Relaxed structures from a DFT study of an O vacancy in a stack of monoclinic HfO2(010) between W(110) electrodes with 5.6 more O per nm²

They can include metastable forms and reference structures, such as a clean host or a free molecule. Learned potentials proposed many of the starting structures, and made any amorphous part.

A periodic cell (Hf56O123W75), relaxed in r2SCAN:
254
Lattice="10.59 0 0 -1.6816 10.0883 0 -0.566 0.2273 30.3975" pbc="T T T"
W 10.479 0.11 0.098
W 2.738 3.484 0.102
W 0.273 5.518 0.076
W 3.086 8.818 0.053
W 6.412 0.475 2.135
W 4.461 7.875 2.138
W 9.125 1.147 2.202
W 1.23 1.811 2.25
W 3.962 2.486 2.204
W 6.674 3.157 2.153
W 9.382 3.826 2.202
W 1.476 4.491 2.236
W 4.214 5.188 2.199
W 6.904 5.852 2.161
W -0.99 6.531 2.2
W 1.721 7.174 2.233
W 7.172 8.544 2.168
W -0.7 9.219 2.226
W 2.003 9.873 2.176
W 2.446 0.802 4.436
W 5.182 1.478 4.387
W 7.885 2.144 4.428
W -0.008 2.824 4.448
W 2.721 3.49 4.429
W 5.441 4.16 4.403
W 8.153 4.84 4.441
W 2.982 6.183 4.409
W 5.691 6.852 4.418
W 8.399 7.526 4.438
W 0.511 8.197 4.443
W 3.234 8.883 4.404
W 5.94 9.539 4.42
W 10.328 0.127 4.454
W 0.258 5.503 4.481
W 1.224 1.808 6.65
W 3.928 2.469 6.612
W 6.661 3.162 6.646
W 4.201 5.147 6.632
W 2.047 9.878 6.619
W 6.397 0.446 6.67
W 9.118 1.141 6.699
W 9.364 3.828 6.733
W 1.469 4.486 6.667
W 6.927 5.838 6.651
W 1.769 7.195 6.671
W 4.453 7.846 6.663
W 7.17 8.538 6.683
W -0.729 9.188 6.703
W -0.986 6.502 6.754
W 2.429 0.762 8.817
W 5.155 1.537 8.815
W 5.338 4.171 8.769
W 2.937 6.058 8.847
W 5.616 6.889 8.774
W 0.64 8.242 8.752
W 5.877 9.588 8.824
W 10.348 0.149 8.881
W 7.77 2.128 8.9
W 2.681 3.37 8.891
W 0.391 5.495 8.947
W 0.006 2.843 8.956
W 8.064 4.796 8.986
W 8.239 7.492 9.008
W 3.195 8.828 8.978
O -0.453 7.152 10.115
O 4.926 8.31 10.195
O -0.75 4.484 10.301
O 4.717 5.703 10.405
O 8.197 8.948 10.509
O 7.829 0.738 10.598
O -0.253 1.514 10.647
O 7.811 3.375 10.627
O 1.836 5.865 10.673
O 7.685 6.218 10.707
O 2.422 0.65 10.842
O 5.106 0.875 10.755
O 2.075 8.491 10.76
O 3.073 3.329 10.914
Hf 6.55 2.062 11.6
Hf 1.45 2.21 11.631
Hf 5.961 7.136 11.676
Hf 0.729 7.243 11.803
Hf 9.342 0.101 12.017
Hf 8.43 4.813 12.058
Hf 3.182 4.969 12.054
Hf 2.241 10.095 12.146
O 6.668 3.876 12.72
O 6.035 8.909 12.65
O 1.443 3.947 12.754
O 0.642 8.906 12.893
O -0.695 6.237 12.975
O 4.625 6.318 13.01
O 0.128 1.29 13.149
O 5.386 1.279 13.218
O 8.014 1.337 13.16
O 7.237 6.279 13.221
O 1.976 6.351 13.245
O 2.73 1.352 13.275
O 9.371 3.823 13.543
O 3.314 8.879 13.475
O 8.537 8.933 13.499
O 4.052 3.9 13.586
Hf 0.5 4.917 14.245
Hf 5.798 4.918 14.244
Hf 4.991 9.954 14.176
Hf -0.367 10.008 14.273
Hf 8.5 7.229 14.648
Hf 9.336 2.135 14.69
Hf 4.053 2.167 14.717
Hf 3.23 7.232 14.695
O 0.491 3.189 15.34
O -0.366 8.242 15.338
O 4.994 8.236 15.293
O 5.799 3.207 15.352
O 7.923 0.75 15.684
O 2.623 0.763 15.747
O -0.886 5.807 15.741
O 1.769 5.807 15.721
O 7.066 5.804 15.722
O 5.288 0.744 15.803
O -0.03 0.754 15.805
O 4.422 5.82 15.765
O 2.305 8.259 16.149
O 3.142 3.208 16.199
O 8.439 3.193 16.169
O 7.601 8.243 16.152
Hf 6.7 2.132 16.836
Hf 0.55 7.191 16.828
Hf 5.862 7.186 16.834
Hf 1.4 2.153 16.857
Hf 8.428 4.94 17.256
Hf 3.136 4.951 17.273
Hf 2.306 9.993 17.275
Hf 7.595 9.973 17.277
O 1.392 3.9 17.921
O 6.689 3.885 17.92
O 0.558 8.933 17.921
O 5.846 8.934 17.912
O 0.112 1.274 18.314
O 5.412 1.285 18.318
O -0.737 6.321 18.28
O 4.567 6.325 18.293
O 2.762 1.287 18.384
O 8.058 1.274 18.378
O 1.917 6.342 18.369
O 7.212 6.328 18.38
O 4.035 3.895 18.772
O 9.322 3.887 18.759
O 3.206 8.939 18.766
O 8.485 8.929 18.77
Hf 0.477 4.929 19.42
Hf 5.783 4.926 19.427
Hf -0.348 9.973 19.428
Hf 4.95 9.979 19.432
Hf 4.04 2.151 19.868
Hf 9.328 2.156 19.875
Hf 3.196 7.203 19.861
Hf 8.489 7.194 19.87
O 0.48 3.186 20.498
O 5.778 3.196 20.53
O -0.355 8.235 20.508
O 4.953 8.243 20.515
O 2.614 0.743 20.883
O 7.906 0.753 20.908
O 1.768 5.807 20.861
O 7.058 5.813 20.897
O -0.041 0.759 21.005
O 5.266 0.763 21.007
O -0.88 5.797 20.962
O 4.419 5.814 20.972
O 3.118 3.188 21.334
O 8.4 3.198 21.349
O 2.291 8.256 21.345
O 7.6 8.244 21.381
Hf 1.384 2.121 22.021
Hf 6.679 2.136 22.046
Hf 0.561 7.179 22.006
Hf 5.856 7.206 22.028
Hf 3.131 4.929 22.421
Hf 8.421 4.943 22.456
Hf 2.305 9.987 22.473
Hf 7.581 9.981 22.492
O 1.378 3.881 23.044
O 6.667 3.876 23.131
O 0.554 8.921 23.13
O 5.84 8.935 23.144
O 2.747 1.305 23.493
O -0.737 6.338 23.467
O 1.938 6.339 23.47
O 4.585 6.327 23.494
O 0.098 1.246 23.557
O 5.38 1.298 23.567
O 8.032 1.276 23.578
O 7.22 6.332 23.574
O 9.315 3.856 23.89
O 3.215 8.924 23.949
O 3.984 3.915 23.953
O 8.468 8.922 24.008
Hf 0.481 4.906 24.538
Hf 5.785 4.95 24.597
Hf -0.352 9.923 24.599
Hf 4.925 9.958 24.668
Hf 3.242 7.154 25.025
Hf 3.935 2.181 25.066
Hf 9.275 2.159 25.088
Hf 8.507 7.188 25.109
O 0.4 3.201 25.662
O 5.542 3.341 25.825
O 4.944 8.231 25.785
O -0.382 8.273 25.835
O 2.627 0.711 25.91
O 1.821 5.771 25.893
O 7.838 0.766 26.108
O -0.816 5.787 26.052
O 7.131 5.758 26.073
O 4.461 5.807 26.175
O 5.196 0.898 26.302
O 8.179 3.271 26.362
O 2.293 8.287 26.431
O -0.185 0.871 26.523
O 2.848 3.152 26.604
O 7.502 8.25 26.581
Hf 0.756 7.007 27.122
Hf 5.935 7.006 27.214
Hf 6.576 2.341 27.255
Hf 1.1 2.315 27.421
Hf 2.061 9.98 27.462
Hf 3.52 4.672 27.746
Hf 8.778 4.851 27.675
Hf 7.353 9.941 27.699
O -0.492 3.321 28.234
O 2.172 0.868 28.351
O 2.361 6.199 28.357
O -0.307 6.018 28.48
O 7.506 1.067 28.63
O 4.859 3.009 28.568
O 7.317 3.719 28.714
O 5.065 5.765 28.696
O 7.618 6.365 28.664
O 1.107 8.507 28.668
O 5.748 8.465 28.675
O -1.79 9.002 29.014
O 3.464 10.216 29.029
W -0.445 3.03 30.231
W 1.98 1.155 30.318
W 4.621 1.737 30.345
W 4.856 4.375 30.349
W -0.103 8.465 30.342
W 5.407 9.831 30.254
W 7.502 2.357 30.373
W 7.602 5.042 30.383
W 2.383 6.357 30.373
W 5.107 7.118 30.394
W 7.874 7.689 30.371

A periodic cell (Hf56O123W75), relaxed in r2SCAN:
254
Lattice="10.59 0 0 -1.6816 10.0883 0 -0.566 0.2273 30.3975" pbc="T T T"
W 5.677 6.89 -0.002
W 10.485 0.112 0.099
W 2.744 3.483 0.107
W 0.278 5.519 0.079
W 3.091 8.817 0.057
W 6.418 0.476 2.138
W 4.466 7.875 2.142
W 9.13 1.146 2.204
W 3.968 2.487 2.206
W 6.679 3.158 2.156
W 9.387 3.827 2.204
W 1.482 4.492 2.239
W 4.219 5.189 2.202
W 6.908 5.852 2.163
W -0.985 6.532 2.202
W 1.726 7.175 2.236
W 7.177 8.544 2.17
W -0.695 9.22 2.229
W 2.009 9.873 2.179
W 1.236 1.811 2.253
W 2.452 0.803 4.439
W 5.187 1.479 4.391
W 7.89 2.145 4.431
W -0.003 2.826 4.449
W 2.727 3.491 4.432
W 5.446 4.162 4.408
W 8.159 4.841 4.443
W 2.988 6.185 4.413
W 5.697 6.854 4.422
W 8.404 7.527 4.44
W 0.517 8.198 4.447
W 3.24 8.884 4.408
W 5.946 9.54 4.423
W 10.334 0.127 4.456
W 0.266 5.506 4.485
W 3.933 2.474 6.617
W 6.668 3.165 6.647
W 4.206 5.151 6.637
W 2.054 9.88 6.627
W 6.401 0.447 6.674
W 9.127 1.141 6.699
W 1.229 1.809 6.651
W 9.371 3.829 6.736
W 1.475 4.488 6.669
W 6.931 5.838 6.657
W 1.778 7.2 6.681
W 4.455 7.849 6.671
W 7.177 8.54 6.684
W -0.722 9.188 6.707
W -0.98 6.502 6.757
W 2.433 0.767 8.813
W 5.169 1.549 8.81
W 5.342 4.173 8.786
W 2.939 6.071 8.845
W 5.614 6.892 8.773
W 0.652 8.244 8.762
W 5.895 9.579 8.817
W 10.357 0.146 8.887
W 7.781 2.126 8.896
W 2.685 3.373 8.894
W 0.016 2.844 8.958
W 8.067 4.793 8.989
W 0.396 5.493 8.951
W 8.248 7.491 9.011
W 3.193 8.879 9.034
O -0.454 7.147 10.11
O 4.947 8.304 10.202
O -0.751 4.481 10.303
O 4.721 5.705 10.408
O 8.21 8.946 10.515
O 7.844 0.736 10.591
O -0.246 1.511 10.648
O 7.81 3.362 10.624
O 5.147 0.72 10.699
O 1.83 5.86 10.676
O 7.689 6.213 10.71
O 2.436 0.657 10.842
O 2.051 8.469 10.772
O 3.075 3.325 10.919
Hf 6.53 2.041 11.563
Hf 1.451 2.205 11.635
Hf 5.964 7.128 11.681
Hf 0.714 7.227 11.811
Hf 9.339 0.097 12.02
Hf 8.42 4.796 12.059
Hf 3.178 4.968 12.054
Hf 2.229 10.078 12.146
O 6.656 3.859 12.707
O 6.034 8.901 12.654
O 1.438 3.943 12.754
O 0.635 8.897 12.897
O -0.705 6.226 12.983
O 4.622 6.312 13.011
O 0.124 1.282 13.15
O 5.368 1.274 13.18
O 8.006 1.328 13.161
O 1.97 6.344 13.249
O 7.234 6.263 13.222
O 2.722 1.342 13.28
O 9.365 3.814 13.546
O 3.309 8.871 13.477
O 8.533 8.923 13.502
O 4.043 3.896 13.589
Hf 5.795 4.905 14.238
Hf 4.984 9.951 14.17
Hf 0.495 4.907 14.25
Hf -0.374 10 14.277
Hf 8.496 7.218 14.649
Hf 9.329 2.125 14.69
Hf 4.046 2.161 14.713
Hf 3.228 7.223 14.696
O 0.487 3.178 15.341
O 5.798 3.194 15.344
O -0.37 8.233 15.342
O 4.992 8.232 15.29
O 7.917 0.74 15.684
O 2.618 0.755 15.75
O -0.888 5.798 15.745
O 1.767 5.799 15.724
O 7.063 5.794 15.721
O -0.035 0.745 15.807
O 5.282 0.737 15.789
O 4.42 5.813 15.765
O 2.303 8.251 16.15
O 3.14 3.2 16.198
O 8.436 3.184 16.17
O 7.598 8.233 16.154
Hf 6.697 2.125 16.833
Hf 0.548 7.183 16.83
Hf 5.859 7.178 16.831
Hf 1.396 2.145 16.859
Hf 3.134 4.944 17.273
Hf 8.424 4.932 17.257
Hf 2.303 9.986 17.272
Hf 7.59 9.964 17.278
O 1.39 3.893 17.921
O 6.684 3.878 17.918
O 0.557 8.926 17.921
O 5.842 8.926 17.912
O 0.109 1.267 18.315
O 5.408 1.277 18.311
O -0.739 6.314 18.282
O 4.565 6.318 18.293
O 2.76 1.28 18.385
O 8.054 1.267 18.378
O 1.915 6.335 18.371
O 7.209 6.32 18.381
O 4.033 3.888 18.772
O 9.319 3.88 18.76
O 3.203 8.932 18.766
O 8.483 8.922 18.771
Hf 0.475 4.922 19.421
Hf 5.78 4.92 19.427
Hf -0.349 9.967 19.429
Hf 4.947 9.972 19.431
Hf 4.038 2.144 19.868
Hf 9.326 2.149 19.876
Hf 3.194 7.196 19.861
Hf 8.487 7.187 19.87
O 0.478 3.179 20.498
O 5.777 3.189 20.528
O -0.357 8.229 20.509
O 4.951 8.237 20.515
O 2.612 0.737 20.884
O 7.904 0.747 20.908
O 1.766 5.801 20.862
O 7.057 5.807 20.897
O -0.043 0.752 21.006
O 5.265 0.758 21.006
O -0.881 5.79 20.963
O 4.417 5.808 20.972
O 3.117 3.183 21.334
O 8.399 3.192 21.35
O 2.29 8.251 21.346
O 7.599 8.238 21.381
Hf 1.383 2.116 22.022
Hf 6.678 2.13 22.045
Hf 0.56 7.173 22.007
Hf 5.855 7.201 22.027
Hf 3.13 4.924 22.422
Hf 8.421 4.937 22.457
Hf 2.303 9.981 22.474
Hf 7.58 9.975 22.493
O 1.376 3.876 23.044
O 6.665 3.87 23.131
O 0.553 8.916 23.131
O 5.839 8.93 23.144
O 2.746 1.301 23.494
O -0.737 6.332 23.468
O 1.938 6.334 23.471
O 4.584 6.322 23.494
O 0.098 1.24 23.558
O 5.379 1.293 23.567
O 8.031 1.271 23.578
O 7.219 6.327 23.575
O 9.315 3.852 23.892
O 3.983 3.911 23.956
O 3.215 8.92 23.951
O 8.468 8.917 24.008
Hf 0.481 4.902 24.54
Hf 5.786 4.946 24.597
Hf -0.351 9.919 24.6
Hf 4.926 9.954 24.669
Hf 3.243 7.151 25.025
Hf 3.936 2.176 25.067
Hf 9.274 2.155 25.088
Hf 8.508 7.183 25.11
O 0.401 3.195 25.661
O 5.544 3.337 25.825
O 4.945 8.226 25.785
O -0.38 8.268 25.835
O 2.629 0.705 25.912
O 1.823 5.767 25.895
O 7.84 0.76 26.108
O -0.813 5.783 26.054
O 7.133 5.754 26.074
O 4.463 5.804 26.177
O 5.198 0.894 26.304
O 8.182 3.266 26.366
O 2.294 8.284 26.433
O -0.183 0.866 26.524
O 2.848 3.147 26.61
O 7.505 8.246 26.581
Hf 0.758 7.004 27.123
Hf 5.939 7.003 27.215
Hf 6.576 2.339 27.259
Hf 1.099 2.308 27.42
Hf 2.064 9.977 27.464
Hf 3.525 4.671 27.743
Hf 8.78 4.849 27.677
Hf 7.354 9.937 27.702
O -0.485 3.321 28.235
O 2.173 0.864 28.352
O 2.362 6.19 28.36
O -0.304 6.015 28.482
O 7.509 1.066 28.63
O 4.864 3.007 28.568
O 7.319 3.718 28.718
O 5.068 5.763 28.697
O 7.621 6.364 28.665
O 1.111 8.504 28.67
O 5.754 8.465 28.675
O -1.786 9.001 29.017
O 3.469 10.214 29.032
W -0.438 3.029 30.234
W 1.985 1.154 30.319
W 4.627 1.736 30.348
W 4.86 4.373 30.35
W -0.098 8.464 30.344
W 5.408 9.831 30.253
W 7.509 2.357 30.374
W 7.606 5.042 30.386
W 2.389 6.356 30.377
W 7.878 7.689 30.374

A periodic cell (Hf56O123W75), relaxed in r2SCAN:
254
Lattice="10.59 0 0 -1.6816 10.0883 0 -0.566 0.2273 30.3975" pbc="T T T"
W 5.178 1.536 0.031
W 5.416 4.263 0.038
W 2.918 6.137 -0.001
W 5.663 6.913 0.016
W 10.467 0.121 0.097
W 0.276 5.515 0.058
W 3.075 8.857 0.068
W 4.446 7.883 2.146
W 6.401 0.477 2.163
W 9.1 1.158 2.18
W 1.22 1.823 2.235
W 3.938 2.489 2.213
W 6.665 3.171 2.183
W 9.364 3.828 2.179
W 1.461 4.488 2.22
W 4.198 5.178 2.198
W 6.904 5.869 2.191
W -1.001 6.53 2.191
W 1.707 7.178 2.237
W 7.156 8.556 2.166
W -0.72 9.219 2.232
W 1.987 9.875 2.195
W 10.314 0.135 4.446
W 2.424 0.806 4.44
W 5.162 1.483 4.396
W 7.876 2.154 4.431
W -0.027 2.827 4.439
W 2.704 3.497 4.424
W 5.423 4.168 4.414
W 8.147 4.846 4.444
W 2.961 6.194 4.422
W 5.674 6.859 4.425
W 8.388 7.531 4.443
W 0.492 8.201 4.445
W 3.218 8.885 4.415
W 5.928 9.547 4.424
W 0.247 5.504 4.474
W 1.21 1.814 6.647
W 3.913 2.474 6.617
W 6.652 3.167 6.648
W 4.189 5.15 6.637
W 2.033 9.884 6.623
W 6.385 0.451 6.674
W 9.107 1.145 6.701
W 9.356 3.834 6.734
W 1.454 4.49 6.664
W 6.916 5.841 6.654
W 1.755 7.195 6.672
W 4.441 7.852 6.669
W 7.157 8.544 6.686
W -0.742 9.193 6.706
W -0.998 6.507 6.757
W 2.418 0.767 8.821
W 5.145 1.542 8.816
W 5.33 4.175 8.774
W 2.924 6.063 8.841
W 5.608 6.892 8.78
W 0.622 8.252 8.754
W 5.862 9.594 8.826
W 10.338 0.154 8.883
W 7.763 2.133 8.901
W 2.669 3.373 8.894
W 0.381 5.499 8.948
W 0 2.849 8.96
W 8.05 4.803 8.989
W 8.226 7.495 9.012
W 3.18 8.831 8.979
O -0.459 7.159 10.119
O 4.915 8.313 10.197
O -0.756 4.487 10.306
O 4.718 5.704 10.416
O 8.187 8.95 10.511
O 7.825 0.741 10.603
O 7.804 3.38 10.627
O -0.258 1.519 10.652
O 1.833 5.866 10.676
O 7.683 6.218 10.712
O 2.417 0.649 10.848
O 5.096 0.887 10.759
O 2.076 8.493 10.768
O 3.071 3.331 10.914
Hf 6.549 2.064 11.601
Hf 1.449 2.211 11.631
Hf 5.962 7.138 11.675
Hf 0.73 7.244 11.804
Hf 9.342 0.104 12.019
Hf 8.433 4.814 12.059
Hf 3.186 4.973 12.052
Hf 2.242 10.096 12.149
O 6.677 3.874 12.727
O 6.037 8.911 12.652
O 1.449 3.947 12.758
O 0.646 8.905 12.899
O -0.693 6.239 12.981
O 4.628 6.321 13.015
O 0.132 1.29 13.152
O 5.39 1.279 13.222
O 8.017 1.339 13.165
O 7.239 6.28 13.223
O 1.979 6.351 13.248
O 2.733 1.353 13.28
O 9.379 3.823 13.544
O 3.318 8.88 13.479
O 8.542 8.934 13.501
O 4.058 3.9 13.585
Hf 0.506 4.917 14.246
Hf 5.803 4.919 14.244
Hf 4.997 9.954 14.176
Hf -0.362 10.009 14.274
Hf 8.507 7.228 14.645
Hf 9.344 2.135 14.689
Hf 4.06 2.167 14.717
Hf 3.237 7.231 14.694
O 0.497 3.19 15.345
O -0.36 8.243 15.343
O 5 8.236 15.296
O 5.804 3.208 15.356
O 7.931 0.747 15.686
O -0.878 5.807 15.744
O 1.777 5.806 15.726
O 7.075 5.801 15.724
O 5.295 0.744 15.805
O -0.022 0.754 15.808
O 2.631 0.762 15.751
O 4.429 5.82 15.768
O 3.148 3.209 16.2
O 8.445 3.192 16.168
O 7.608 8.241 16.152
O 2.313 8.257 16.152
Hf 6.709 2.13 16.833
Hf 0.559 7.191 16.827
Hf 5.87 7.184 16.831
Hf 1.409 2.153 16.857
Hf 8.439 4.938 17.255
Hf 3.145 4.951 17.274
Hf 2.315 9.991 17.275
Hf 7.605 9.97 17.276
O 1.406 3.897 17.928
O 6.704 3.88 17.924
O 0.57 8.93 17.925
O 5.858 8.93 17.914
O 0.125 1.272 18.317
O 5.424 1.283 18.319
O -0.725 6.319 18.282
O 4.578 6.322 18.294
O 2.773 1.284 18.388
O 8.07 1.273 18.376
O 1.926 6.338 18.379
O 7.223 6.325 18.38
O 4.05 3.891 18.77
O 9.341 3.885 18.756
O 3.217 8.936 18.767
O 8.501 8.926 18.769
Hf 0.492 4.929 19.423
Hf 5.794 4.922 19.424
Hf -0.335 9.972 19.428
Hf 4.962 9.975 19.429
Hf 4.056 2.149 19.865
Hf 9.342 2.155 19.871
Hf 3.207 7.202 19.864
Hf 8.503 7.187 19.863
O 0.492 3.189 20.508
O 5.786 3.198 20.536
O -0.345 8.235 20.516
O 4.963 8.238 20.516
O 2.629 0.745 20.888
O 7.921 0.747 20.9
O 1.78 5.804 20.879
O 7.072 5.801 20.896
O -0.024 0.758 21.002
O 5.28 0.761 21.003
O -0.867 5.795 20.961
O 4.43 5.809 20.971
O 3.136 3.191 21.335
O 8.406 3.199 21.336
O 2.3 8.253 21.349
O 7.609 8.231 21.37
Hf 1.41 2.128 22.02
Hf 6.696 2.132 22.043
Hf 0.571 7.179 22.008
Hf 5.866 7.186 22.019
Hf 3.148 4.928 22.431
Hf 8.439 4.937 22.454
Hf 2.32 9.995 22.472
Hf 7.599 9.966 22.469
O 1.416 3.875 23.067
O 0.576 8.915 23.139
O 5.86 8.916 23.13
O 6.702 3.856 23.16
O 0.13 1.238 23.548
O 2.769 1.301 23.507
O -0.727 6.335 23.467
O 1.941 6.328 23.512
O 4.595 6.316 23.492
O 5.408 1.289 23.561
O 8.063 1.261 23.552
O 7.227 6.32 23.572
O 9.382 3.835 23.845
O 4.025 3.899 23.948
O 3.243 8.91 23.922
O 8.477 8.925 23.998
Hf 0.497 4.912 24.551
Hf 5.793 4.936 24.608
Hf -0.335 9.916 24.597
Hf 4.937 9.931 24.626
Hf 9.351 2.134 25.032
Hf 3.243 7.161 25.031
Hf 3.93 2.204 25.102
Hf 8.496 7.184 25.104
O 0.426 3.199 25.659
O 4.936 8.244 25.794
O -0.406 8.275 25.827
O 2.601 0.738 25.936
O 5.531 3.356 25.906
O 1.84 5.737 25.977
O -0.83 5.779 26.043
O 7.877 0.762 26.064
O 7.126 5.752 26.073
O 4.453 5.822 26.155
O 5.214 0.892 26.285
O 8.221 3.28 26.251
O 2.244 8.3 26.374
O -0.166 0.864 26.531
O 2.858 3.192 26.582
O 7.498 8.242 26.578
Hf 6.735 2.244 27.1
Hf 0.702 7.035 27.131
Hf 5.929 6.994 27.228
Hf 1.115 2.33 27.43
Hf 2.053 9.977 27.447
Hf 3.344 4.839 27.712
Hf 8.726 4.822 27.666
Hf 7.379 9.921 27.715
O -0.574 3.257 28.205
O 2.288 0.994 28.404
O 2.321 6.403 28.375
O -0.333 5.966 28.457
O 7.502 1.043 28.6
O 7.135 3.68 28.592
O 7.584 6.35 28.645
O 1.004 8.571 28.606
O 4.986 5.766 28.663
O 5.75 8.465 28.686
O 4.013 3.248 29.015
O -1.81 8.982 29.019
O 3.404 10.261 29.018
W -0.465 3.036 30.203
W 5.37 9.847 30.249
W 7.384 2.38 30.338
W -0.102 8.46 30.343
W 1.913 1.072 30.374
W 2.173 3.682 30.383
W 7.545 5.048 30.374
W 7.859 7.681 30.379
